Relaxed structures from a DFT study of Cl substituting for Si at the (112)[1-10] symmetric tilt grain boundary in C11b WSi2

They can include metastable forms and reference structures, such as a clean host or a free molecule. Learned potentials proposed many of the starting structures, and made any amorphous part.

A periodic cell (1 Cl, 111 Si and 56 W atoms), relaxed in r2SCAN with the first 20 atoms held:
168
Lattice="9.0838 0 0 4.5419 9.0292 0 0 0 28.2656" pbc="T T T"
W 1.135 0.499 0
W 5.677 0.499 0
W 5.677 5.014 0
W 10.219 5.014 0
Si 3.406 3.992 1.119
Si 7.948 3.992 1.119
Si 7.948 8.506 1.119
Si 12.49 8.506 1.119
Si 5.677 2.716 1.341
Si 10.219 2.716 1.341
Si 5.677 7.231 1.341
Si 10.219 7.231 1.341
Si 5.677 2.716 26.925
Si 10.219 2.716 26.925
Si 5.677 7.231 26.925
Si 10.219 7.231 26.925
Si 3.406 3.992 27.147
Si 7.948 3.992 27.147
Si 7.948 8.506 27.147
Si 12.49 8.506 27.147
W 3.406 1.677 2.214
W 7.948 1.677 2.214
W 3.406 6.192 2.214
W 7.948 6.192 2.214
Si 1.135 0.541 2.768
Si 5.677 0.541 2.765
Si 5.677 5.056 2.767
Si 10.219 5.055 2.766
Si 3.406 3.943 3.559
Si 7.948 3.943 3.559
Si 7.947 8.458 3.561
Si 12.491 8.458 3.561
W 5.677 2.808 4.102
W 10.219 2.807 4.104
W 5.677 7.322 4.102
W 10.219 7.322 4.102
Si 3.406 1.686 4.762
Si 7.948 1.686 4.762
Si 3.406 6.202 4.762
Si 7.948 6.202 4.762
Si 1.135 0.547 5.438
Si 5.677 0.546 5.426
Si 5.677 5.063 5.427
Si 10.219 5.061 5.425
W 3.405 3.949 6.112
W 7.948 3.948 6.112
W 7.947 8.464 6.112
W 12.49 8.464 6.112
Si 5.677 2.826 6.72
Si 10.219 2.823 6.72
Si 5.677 7.342 6.723
Si 10.219 7.343 6.722
Si 3.405 1.687 7.42
Si 7.948 1.687 7.419
Si 3.407 6.206 7.414
Si 7.946 6.206 7.413
W 5.677 0.568 8.031
W 5.677 5.084 8.032
W 10.218 5.085 8.037
W 1.135 0.569 8.054
Si 3.407 3.968 8.717
Si 7.946 3.968 8.717
Si 7.943 8.488 8.73
Si 12.494 8.488 8.73
Si 10.219 2.801 9.349
Si 5.676 2.829 9.377
Si 10.218 7.342 9.361
Si 5.676 7.352 9.365
W 3.402 1.713 10.046
W 7.951 1.713 10.047
W 3.408 6.23 10.039
W 7.945 6.23 10.039
Si 5.676 0.557 10.568
Si 5.676 5.101 10.588
Si 10.218 5.098 10.574
Si 1.136 0.571 10.719
Si 3.412 3.974 11.366
Si 7.939 3.975 11.364
Si 7.921 8.502 11.413
Si 12.516 8.501 11.413
W 5.675 2.837 11.91
W 10.217 2.864 11.938
W 5.677 7.292 11.909
W 10.218 7.339 11.917
Si 3.422 1.739 12.766
Si 7.918 1.736 12.754
Si 3.378 6.291 12.775
Si 7.976 6.288 12.774
Si 5.673 0.524 12.987
Si 5.675 5.028 13.012
Si 10.22 5.059 13.01
Si 1.079 2.023 14.133
W 3.375 4 14.133
W 7.98 3.999 14.132
Cl 5.684 8.493 14.132
W 8.219 8.484 14.133
W 12.216 8.489 14.133
Si 5.673 0.524 15.278
Si 5.675 5.029 15.254
Si 10.22 5.059 15.256
Si 3.422 1.739 15.499
Si 7.919 1.736 15.511
Si 3.379 6.291 15.49
Si 7.976 6.288 15.492
W 10.217 2.864 16.327
W 10.218 7.339 16.348
W 5.675 2.837 16.355
W 5.677 7.292 16.357
Si 3.412 3.974 16.9
Si 7.939 3.975 16.901
Si 7.921 8.502 16.852
Si 12.516 8.501 16.852
Si 1.136 0.571 17.546
Si 5.676 0.557 17.697
Si 5.676 5.101 17.677
Si 10.218 5.098 17.692
W 3.402 1.713 18.22
W 7.951 1.713 18.219
W 3.408 6.23 18.227
W 7.945 6.23 18.226
Si 5.676 2.829 18.889
Si 10.218 2.801 18.917
Si 10.218 7.342 18.904
Si 5.676 7.352 18.901
Si 3.407 3.968 19.548
Si 7.946 3.969 19.548
Si 7.943 8.488 19.535
Si 12.494 8.488 19.535
W 1.135 0.569 20.211
W 5.677 0.568 20.234
W 5.676 5.084 20.233
W 10.218 5.085 20.229
Si 3.406 1.687 20.845
Si 7.948 1.687 20.846
Si 3.407 6.206 20.852
Si 7.946 6.206 20.852
Si 5.676 2.826 21.545
Si 10.219 2.823 21.546
Si 5.677 7.342 21.543
Si 10.219 7.343 21.543
W 3.405 3.949 22.154
W 7.948 3.949 22.154
W 7.947 8.464 22.153
W 12.49 8.464 22.154
Si 1.135 0.548 22.827
Si 5.677 0.547 22.84
Si 5.677 5.063 22.839
Si 10.219 5.061 22.84
Si 3.406 1.686 23.503
Si 7.948 1.686 23.504
Si 3.406 6.202 23.503
Si 7.948 6.202 23.503
W 5.677 2.808 24.163
W 10.219 2.807 24.161
W 5.677 7.323 24.163
W 10.219 7.322 24.164
Si 3.406 3.943 24.706
Si 7.948 3.943 24.706
Si 7.947 8.458 24.705
Si 12.491 8.458 24.705
Si 1.135 0.541 25.497
Si 5.677 0.541 25.5
Si 5.677 5.056 25.499
Si 10.219 5.055 25.5
W 3.406 1.677 26.052
W 7.948 1.677 26.052
W 3.406 6.192 26.051
W 7.948 6.192 26.051

A periodic cell (112 Si and 56 W atoms), relaxed in r2SCAN with the first 20 atoms held:
168
Lattice="9.0838 0 0 4.5419 9.0292 0 0 0 28.2656" pbc="T T T"
W 1.135 0.499 0
W 5.677 0.499 0
W 5.677 5.014 0
W 10.219 5.014 0
Si 3.406 3.992 1.119
Si 7.948 3.992 1.119
Si 7.948 8.506 1.119
Si 12.49 8.506 1.119
Si 5.677 2.716 1.341
Si 10.219 2.716 1.341
Si 5.677 7.231 1.341
Si 10.219 7.231 1.341
Si 5.677 2.716 26.925
Si 10.219 2.716 26.925
Si 5.677 7.231 26.925
Si 10.219 7.231 26.925
Si 3.406 3.992 27.147
Si 7.948 3.992 27.147
Si 7.948 8.506 27.147
Si 12.49 8.506 27.147
W 3.406 1.678 2.216
W 7.948 1.678 2.216
W 3.406 6.192 2.216
W 7.948 6.192 2.216
Si 1.135 0.541 2.77
Si 5.677 0.541 2.767
Si 5.677 5.057 2.768
Si 10.219 5.056 2.768
Si 3.406 3.943 3.561
Si 7.948 3.943 3.561
Si 7.947 8.458 3.562
Si 12.49 8.458 3.562
W 5.677 2.808 4.104
W 10.219 2.807 4.106
W 5.677 7.323 4.106
W 10.219 7.323 4.104
Si 3.406 1.687 4.766
Si 7.948 1.687 4.766
Si 3.406 6.202 4.765
Si 7.948 6.202 4.765
Si 1.135 0.548 5.443
Si 5.677 0.548 5.429
Si 5.677 5.063 5.432
Si 10.219 5.061 5.429
W 3.405 3.947 6.113
W 7.949 3.947 6.113
W 7.946 8.464 6.115
W 12.491 8.464 6.115
Si 5.676 2.829 6.724
Si 10.218 2.826 6.726
Si 5.676 7.345 6.729
Si 10.218 7.344 6.725
Si 3.405 1.687 7.423
Si 7.948 1.687 7.422
Si 3.407 6.207 7.421
Si 7.946 6.207 7.421
W 5.676 0.57 8.034
W 5.676 5.083 8.035
W 10.218 5.084 8.036
W 1.134 0.57 8.064
Si 3.406 3.971 8.719
Si 7.947 3.971 8.718
Si 7.943 8.489 8.73
Si 12.493 8.489 8.73
Si 5.676 2.832 9.382
Si 10.218 2.805 9.363
Si 10.218 7.345 9.373
Si 5.676 7.361 9.381
W 3.404 6.227 10.039
W 7.948 6.227 10.04
W 3.402 1.712 10.056
W 7.95 1.712 10.056
Si 5.676 0.561 10.571
Si 5.676 5.106 10.593
Si 10.218 5.095 10.576
Si 1.135 0.587 10.744
Si 3.41 3.98 11.369
Si 7.941 3.981 11.368
Si 7.921 8.494 11.405
Si 12.516 8.494 11.404
W 5.676 2.837 11.919
W 10.218 2.89 11.938
W 5.676 7.313 11.936
W 10.218 7.347 11.921
Si 3.42 1.744 12.748
Si 7.923 1.744 12.739
Si 3.382 6.282 12.776
Si 7.971 6.28 12.776
Si 5.675 0.525 13
Si 5.675 5.031 13.014
Si 10.219 5.069 13.017
Si 1.104 1.886 14.133
W 3.379 3.99 14.133
W 7.975 3.989 14.133
Si 5.681 8.549 14.133
W 8.103 8.464 14.133
W 12.339 8.469 14.133
Si 10.219 5.069 15.249
Si 5.675 0.525 15.265
Si 5.676 5.032 15.252
Si 3.42 1.744 15.517
Si 7.923 1.744 15.527
Si 3.383 6.282 15.489
Si 7.971 6.28 15.489
W 5.676 2.837 16.347
W 10.218 2.89 16.327
W 5.676 7.313 16.33
W 10.218 7.347 16.345
Si 3.41 3.98 16.897
Si 7.942 3.981 16.898
Si 7.921 8.495 16.86
Si 12.516 8.494 16.862
Si 1.135 0.587 17.522
Si 5.676 0.561 17.694
Si 5.676 5.106 17.672
Si 10.218 5.095 17.69
W 3.402 1.712 18.209
W 7.95 1.712 18.209
W 3.404 6.227 18.226
W 7.948 6.227 18.226
Si 5.676 2.832 18.884
Si 10.218 2.805 18.902
Si 10.218 7.345 18.892
Si 5.677 7.361 18.884
Si 3.406 3.972 19.547
Si 7.947 3.972 19.547
Si 7.943 8.489 19.535
Si 12.493 8.489 19.535
W 1.135 0.57 20.201
W 5.677 0.57 20.232
W 5.677 5.083 20.231
W 10.218 5.084 20.23
Si 3.405 1.688 20.843
Si 7.948 1.687 20.843
Si 3.407 6.207 20.845
Si 7.946 6.207 20.845
Si 5.676 2.829 21.541
Si 10.218 2.826 21.539
Si 5.677 7.345 21.537
Si 10.218 7.344 21.54
W 3.405 3.948 22.153
W 7.949 3.948 22.153
W 7.946 8.464 22.151
W 12.491 8.464 22.151
Si 1.135 0.548 22.823
Si 5.677 0.548 22.837
Si 5.677 5.063 22.834
Si 10.219 5.061 22.837
Si 3.406 1.687 23.5
Si 7.948 1.687 23.5
Si 3.406 6.202 23.5
Si 7.948 6.202 23.5
W 5.677 2.808 24.162
W 10.219 2.807 24.159
W 5.677 7.323 24.16
W 10.219 7.323 24.161
Si 3.406 3.943 24.705
Si 7.948 3.943 24.705
Si 7.947 8.458 24.704
Si 12.49 8.458 24.704
Si 1.135 0.542 25.495
Si 5.677 0.542 25.498
Si 5.677 5.057 25.497
Si 10.219 5.056 25.498
W 3.406 1.678 26.05
W 7.949 1.678 26.05
W 3.406 6.192 26.05
W 7.948 6.192 26.05

A periodic cell (1 Cl, 111 Si and 56 W atoms), relaxed in r2SCAN with the first 20 atoms held:
168
Lattice="9.0838 0 0 4.5419 9.0292 0 0 0 28.2656" pbc="T T T"
W 1.135 0.499 0
W 5.677 0.499 0
W 5.677 5.014 0
W 10.219 5.014 0
Si 3.406 3.992 1.119
Si 7.948 3.992 1.119
Si 7.948 8.506 1.119
Si 12.49 8.506 1.119
Si 5.677 2.716 1.341
Si 10.219 2.716 1.341
Si 5.677 7.231 1.341
Si 10.219 7.231 1.341
Si 5.677 2.716 26.925
Si 10.219 2.716 26.925
Si 5.677 7.231 26.925
Si 10.219 7.231 26.925
Si 3.406 3.992 27.147
Si 7.948 3.992 27.147
Si 7.948 8.506 27.147
Si 12.49 8.506 27.147
W 3.406 1.677 2.204
W 7.948 1.676 2.206
W 3.406 6.192 2.206
W 7.948 6.191 2.206
Si 1.135 0.537 2.757
Si 5.677 0.537 2.757
Si 5.678 5.052 2.757
Si 10.219 5.052 2.757
Si 3.406 3.941 3.549
Si 7.948 3.94 3.55
Si 7.948 8.455 3.548
Si 12.49 8.455 3.55
W 5.678 2.802 4.088
W 10.219 2.802 4.088
W 5.678 7.318 4.088
W 10.218 7.318 4.088
Si 3.406 1.68 4.747
Si 7.948 6.195 4.749
Si 7.948 1.68 4.75
Si 3.406 6.196 4.75
Si 1.136 0.541 5.414
Si 5.677 0.541 5.414
Si 5.677 5.056 5.412
Si 10.219 5.056 5.412
W 3.406 3.941 6.082
W 7.948 3.94 6.091
W 7.948 8.454 6.088
W 12.49 8.454 6.092
Si 5.677 2.817 6.703
Si 10.219 2.817 6.703
Si 5.677 7.332 6.707
Si 10.219 7.331 6.707
Si 3.406 1.686 7.4
Si 7.948 1.677 7.402
Si 3.406 6.194 7.401
Si 7.948 6.193 7.398
W 1.13 0.552 8.011
W 5.683 0.552 8.01
W 5.681 5.076 8.01
W 10.215 5.076 8.01
Si 7.949 3.95 8.687
Si 3.407 3.958 8.678
Si 7.948 8.463 8.673
Si 12.49 8.474 8.694
Si 5.687 2.818 9.341
Si 10.21 2.818 9.341
Si 5.674 7.334 9.363
Si 10.223 7.334 9.363
W 3.406 1.704 9.926
W 7.949 1.681 10.007
W 3.406 6.203 10.025
W 7.948 6.208 10.008
Si 1.184 0.572 10.585
Si 5.629 0.573 10.584
Si 5.689 5.068 10.567
Si 10.208 5.068 10.567
Si 3.407 3.953 11.281
Si 7.949 3.967 11.345
Si 7.948 8.427 11.29
Si 12.49 8.461 11.33
W 5.746 2.82 11.88
W 10.152 2.82 11.881
W 5.681 7.324 11.916
W 10.215 7.325 11.915
Si 7.948 1.815 12.799
Si 3.406 6.284 12.833
Si 7.948 6.313 12.828
Si 0.959 0.466 12.995
Si 5.852 0.467 12.995
Si 5.662 5.002 13.014
Si 10.233 5.003 13.014
Cl 3.403 1.797 13.081
W 7.947 4.014 14.146
W 7.945 8.527 14.207
W 12.489 8.515 14.159
W 3.405 4.075 14.262
Si 1.168 0.53 15.231
Si 5.64 0.53 15.23
Si 5.649 5.042 15.263
Si 10.243 5.042 15.263
Si 7.946 1.791 15.499
Si 3.404 6.313 15.501
Si 7.946 6.316 15.479
Si 3.404 1.789 15.717
W 5.673 2.837 16.378
W 10.219 2.836 16.379
W 5.676 7.358 16.366
W 10.216 7.357 16.366
Si 3.404 4.001 16.945
Si 7.946 3.985 16.897
Si 7.946 8.475 16.933
Si 12.488 8.493 16.898
Si 1.125 0.572 17.698
Si 5.683 0.572 17.698
Si 5.685 5.096 17.703
Si 10.207 5.095 17.703
W 7.946 1.716 18.241
W 3.404 1.711 18.282
W 3.404 6.231 18.261
W 7.946 6.228 18.252
Si 5.678 2.834 18.916
Si 10.214 2.833 18.917
Si 5.672 7.348 18.911
Si 10.22 7.349 18.91
Si 3.404 3.977 19.583
Si 7.946 3.973 19.571
Si 7.946 8.484 19.577
Si 12.488 8.491 19.568
W 1.133 0.573 20.254
W 5.676 0.573 20.254
W 5.677 5.087 20.254
W 10.216 5.087 20.254
Si 3.405 1.69 20.886
Si 7.947 1.692 20.865
Si 3.405 6.21 20.868
Si 7.947 6.207 20.866
Si 5.676 2.831 21.561
Si 10.217 2.831 21.562
Si 5.676 7.346 21.561
Si 10.217 7.346 21.56
W 3.405 3.952 22.177
W 7.947 3.951 22.172
W 7.947 8.464 22.175
W 12.489 8.466 22.173
Si 1.133 0.55 22.854
Si 5.677 0.55 22.854
Si 5.677 5.064 22.855
Si 10.218 5.065 22.855
Si 3.405 1.689 23.52
Si 7.947 1.689 23.516
Si 3.405 6.205 23.517
Si 7.947 6.203 23.516
W 5.677 2.809 24.177
W 10.218 2.809 24.177
W 5.677 7.324 24.176
W 10.218 7.324 24.176
Si 3.406 3.946 24.717
Si 7.947 3.945 24.715
Si 7.947 8.46 24.717
Si 12.489 8.46 24.715
Si 1.135 0.541 25.51
Si 5.677 0.541 25.51
Si 5.677 5.056 25.51
Si 10.219 5.056 25.509
W 3.406 1.679 26.061
W 7.948 1.679 26.059
W 3.406 6.194 26.06
W 7.948 6.194 26.06

A periodic cell (1 Cl, 111 Si and 56 W atoms), relaxed in r2SCAN with the first 20 atoms held:
168
Lattice="9.0838 0 0 4.5419 9.0292 0 0 0 28.2656" pbc="T T T"
W 1.135 0.499 0
W 5.677 0.499 0
W 5.677 5.014 0
W 10.219 5.014 0
Si 3.406 3.992 1.119
Si 7.948 3.992 1.119
Si 7.948 8.506 1.119
Si 12.49 8.506 1.119
Si 5.677 2.716 1.341
Si 10.219 2.716 1.341
Si 5.677 7.231 1.341
Si 10.219 7.231 1.341
Si 5.677 2.716 26.925
Si 10.219 2.716 26.925
Si 5.677 7.231 26.925
Si 10.219 7.231 26.925
Si 3.406 3.992 27.147
Si 7.948 3.992 27.147
Si 7.948 8.506 27.147
Si 12.49 8.506 27.147
W 3.407 1.678 2.214
W 7.948 1.678 2.214
W 3.406 6.193 2.215
W 7.949 6.193 2.215
Si 1.136 0.542 2.756
Si 5.677 0.54 2.758
Si 5.678 5.053 2.754
Si 10.219 5.056 2.76
Si 3.405 3.944 3.554
Si 7.949 3.944 3.556
Si 7.949 8.46 3.555
Si 12.489 8.459 3.553
W 5.678 2.808 4.098
W 10.219 2.809 4.102
W 5.678 7.325 4.098
W 10.218 7.325 4.104
Si 3.407 1.69 4.757
Si 7.947 1.689 4.756
Si 3.406 6.201 4.755
Si 7.948 6.202 4.757
Si 1.135 0.549 5.402
Si 5.676 0.547 5.418
Si 5.677 5.058 5.412
Si 10.219 5.063 5.422
W 7.952 3.949 6.109
W 3.402 3.951 6.101
W 7.94 8.472 6.11
W 12.497 8.47 6.105
Si 5.677 2.82 6.704
Si 10.22 2.828 6.718
Si 5.678 7.341 6.696
Si 10.217 7.348 6.713
Si 3.407 1.701 7.411
Si 7.947 1.694 7.409
Si 3.408 6.202 7.405
Si 7.948 6.207 7.411
W 5.679 0.572 8.022
W 5.681 5.066 8.012
W 10.222 5.099 8.04
W 1.131 0.559 8.051
Si 3.415 3.976 8.707
Si 7.949 3.97 8.714
Si 7.955 8.498 8.711
Si 12.454 8.475 8.685
Si 5.676 7.239 9.276
Si 5.662 2.829 9.362
Si 10.243 2.903 9.382
Si 10.211 7.351 9.38
W 3.453 1.742 10.023
W 7.953 1.699 10.047
W 3.42 6.246 10.04
W 7.929 6.236 10.032
Cl 1.032 0.45 10.504
Si 5.679 0.582 10.58
Si 5.68 5.072 10.575
Si 10.217 5.105 10.592
Si 3.41 3.995 11.383
Si 7.95 3.993 11.388
Si 8.004 8.49 11.416
Si 12.389 8.462 11.437
W 5.689 2.844 11.917
W 10.222 2.901 11.944
W 10.201 7.349 11.932
W 5.666 7.36 11.89
Si 3.383 1.792 12.764
Si 7.969 1.795 12.786
Si 3.415 6.309 12.816
Si 7.924 6.318 12.813
Si 5.671 0.536 13.025
Si 10.213 5.043 13.032
Si 5.674 5.053 13.016
Si 1.148 0.541 13.062
W 3.42 4.019 14.134
W 7.928 4.019 14.139
W 12.477 8.528 14.148
W 7.965 8.53 14.159
Si 1.136 0.526 15.277
Si 5.68 0.523 15.261
Si 5.676 5.035 15.261
Si 10.22 5.037 15.262
Si 3.411 1.802 15.481
Si 7.946 1.801 15.483
Si 3.407 6.31 15.49
Si 7.948 6.311 15.487
W 5.678 2.838 16.354
W 10.219 2.838 16.355
W 5.677 7.351 16.359
W 10.221 7.352 16.352
Si 3.408 3.974 16.906
Si 7.947 3.976 16.905
Si 7.947 8.49 16.907
Si 12.493 8.489 16.91
Si 1.137 0.573 17.705
Si 5.678 0.574 17.698
Si 5.678 5.088 17.697
Si 10.22 5.088 17.699
W 3.407 1.71 18.241
W 7.948 1.709 18.239
W 3.406 6.224 18.239
W 7.949 6.225 18.239
Si 5.678 2.83 18.901
Si 10.219 2.83 18.901
Si 5.677 7.343 18.903
Si 10.22 7.344 18.901
Si 3.407 3.97 19.563
Si 7.949 3.97 19.563
Si 7.949 8.484 19.564
Si 12.49 8.484 19.564
W 1.136 0.569 20.247
W 5.678 0.568 20.244
W 5.678 5.083 20.245
W 10.219 5.083 20.245
Si 3.407 1.689 20.858
Si 7.949 1.689 20.858
Si 3.407 6.203 20.859
Si 7.948 6.204 20.858
Si 5.678 2.828 21.553
Si 10.219 2.828 21.553
Si 5.678 7.342 21.554
Si 10.219 7.342 21.553
W 3.407 3.948 22.165
W 7.948 3.948 22.165
W 7.949 8.463 22.166
W 12.49 8.463 22.166
Si 1.136 0.547 22.849
Si 5.678 0.547 22.847
Si 5.678 5.061 22.847
Si 10.219 5.061 22.848
Si 3.407 1.687 23.511
Si 7.949 1.687 23.511
Si 3.407 6.202 23.51
Si 7.949 6.202 23.51
W 5.678 2.807 24.172
W 10.22 2.807 24.172
W 5.678 7.322 24.172
W 10.219 7.322 24.171
Si 3.406 3.943 24.712
Si 7.948 3.943 24.711
Si 7.948 8.458 24.712
Si 12.49 8.458 24.712
Si 1.136 0.541 25.505
Si 5.677 0.541 25.505
Si 5.678 5.056 25.504
Si 10.219 5.056 25.505
W 3.406 1.678 26.057
W 7.948 1.678 26.057
W 3.407 6.192 26.056
W 7.948 6.192 26.056

A periodic cell (1 Cl, 111 Si and 56 W atoms), relaxed in r2SCAN with the first 20 atoms held:
168
Lattice="9.0838 0 0 4.5419 9.0292 0 0 0 28.2656" pbc="T T T"
W 1.135 0.499 0
W 5.677 0.499 0
W 5.677 5.014 0
W 10.219 5.014 0
Si 3.406 3.992 1.119
Si 7.948 3.992 1.119
Si 7.948 8.506 1.119
Si 12.49 8.506 1.119
Si 5.677 2.716 1.341
Si 10.219 2.716 1.341
Si 5.677 7.231 1.341
Si 10.219 7.231 1.341
Si 5.677 2.716 26.925
Si 10.219 2.716 26.925
Si 5.677 7.231 26.925
Si 10.219 7.231 26.925
Si 3.406 3.992 27.147
Si 7.948 3.992 27.147
Si 7.948 8.506 27.147
Si 12.49 8.506 27.147
W 3.406 1.677 2.214
W 7.948 1.677 2.214
W 3.406 6.192 2.214
W 7.948 6.192 2.214
Si 1.135 0.541 2.768
Si 5.677 0.541 2.765
Si 5.677 5.057 2.767
Si 10.219 5.056 2.766
Si 3.406 3.944 3.559
Si 7.948 3.944 3.559
Si 7.947 8.458 3.561
Si 12.491 8.458 3.561
W 5.677 2.809 4.102
W 10.219 2.808 4.104
W 5.677 7.323 4.102
W 10.219 7.323 4.102
Si 3.406 1.687 4.762
Si 7.948 1.687 4.762
Si 3.406 6.203 4.762
Si 7.948 6.203 4.762
Si 1.135 0.548 5.438
Si 5.677 0.547 5.426
Si 5.677 5.064 5.427
Si 10.219 5.062 5.425
W 3.405 3.95 6.112
W 7.948 3.95 6.112
W 7.947 8.465 6.112
W 12.49 8.465 6.112
Si 5.677 2.827 6.72
Si 10.218 2.824 6.719
Si 5.676 7.343 6.723
Si 10.218 7.344 6.722
Si 3.405 1.688 7.42
Si 7.947 1.688 7.42
Si 3.407 6.207 7.413
Si 7.946 6.207 7.413
W 5.676 0.569 8.031
W 5.676 5.085 8.032
W 10.218 5.086 8.037
W 1.135 0.57 8.054
Si 3.407 3.97 8.717
Si 7.946 3.97 8.717
Si 7.943 8.49 8.73
Si 12.494 8.49 8.73
Si 10.218 2.802 9.348
Si 5.676 2.83 9.377
Si 10.218 7.343 9.361
Si 5.676 7.354 9.364
W 3.402 1.714 10.046
W 7.951 1.714 10.046
W 3.408 6.231 10.039
W 7.945 6.231 10.038
Si 5.677 0.559 10.568
Si 5.677 5.103 10.588
Si 10.218 5.1 10.574
Si 1.134 0.573 10.719
Si 3.413 3.977 11.365
Si 7.94 3.976 11.366
Si 7.92 8.502 11.414
Si 12.515 8.504 11.413
W 5.677 2.839 11.91
W 10.219 2.866 11.938
W 5.675 7.294 11.909
W 10.218 7.34 11.917
Si 3.432 1.738 12.756
Si 7.928 1.74 12.764
Si 3.377 6.291 12.774
Si 7.974 6.293 12.775
Si 5.679 0.526 12.987
Si 5.677 5.03 13.012
Si 10.216 5.061 13.01
Si 1.171 2.028 14.133
W 3.372 4.002 14.133
W 7.976 4.002 14.132
Cl 5.671 8.497 14.132
W 8.221 8.49 14.133
W 12.217 8.486 14.133
Si 5.679 0.526 15.279
Si 5.677 5.03 15.254
Si 10.217 5.061 15.256
Si 3.432 1.738 15.509
Si 7.929 1.741 15.501
Si 3.377 6.291 15.491
Si 7.974 6.293 15.491
W 10.219 2.867 16.328
W 10.218 7.34 16.348
W 5.677 2.839 16.355
W 5.675 7.295 16.356
Si 3.413 3.977 16.901
Si 7.94 3.976 16.9
Si 7.92 8.502 16.852
Si 12.515 8.504 16.852
Si 1.134 0.573 17.546
Si 5.677 0.559 17.697
Si 5.677 5.103 17.677
Si 10.218 5.1 17.692
W 3.402 1.715 18.219
W 7.951 1.714 18.22
W 3.408 6.231 18.226
W 7.945 6.231 18.227
Si 5.676 2.831 18.888
Si 10.218 2.802 18.917
Si 10.218 7.343 18.904
Si 5.676 7.354 18.901
Si 3.407 3.97 19.549
Si 7.946 3.97 19.548
Si 7.943 8.49 19.535
Si 12.494 8.49 19.535
W 1.135 0.57 20.211
W 5.676 0.569 20.234
W 5.676 5.085 20.233
W 10.218 5.087 20.229
Si 3.405 1.688 20.846
Si 7.947 1.689 20.846
Si 3.407 6.207 20.852
Si 7.946 6.207 20.852
Si 5.676 2.827 21.545
Si 10.218 2.825 21.546
Si 5.676 7.343 21.543
Si 10.218 7.344 21.543
W 7.948 3.95 22.154
W 3.405 3.95 22.154
W 7.947 8.465 22.154
W 12.49 8.465 22.153
Si 1.135 0.549 22.827
Si 5.677 0.548 22.84
Si 5.677 5.064 22.839
Si 10.219 5.062 22.84
Si 3.406 1.687 23.504
Si 7.948 1.687 23.503
Si 3.406 6.203 23.503
Si 7.948 6.203 23.503
W 5.677 2.809 24.163
W 10.219 2.808 24.161
W 5.677 7.324 24.163
W 10.219 7.323 24.164
Si 3.406 3.943 24.706
Si 7.948 3.943 24.706
Si 7.947 8.459 24.705
Si 12.49 8.459 24.705
Si 1.135 0.542 25.497
Si 5.677 0.542 25.5
Si 5.677 5.057 25.499
Si 10.219 5.056 25.5
W 3.406 1.677 26.052
W 7.948 1.677 26.052
W 3.406 6.192 26.051
W 7.948 6.192 26.051
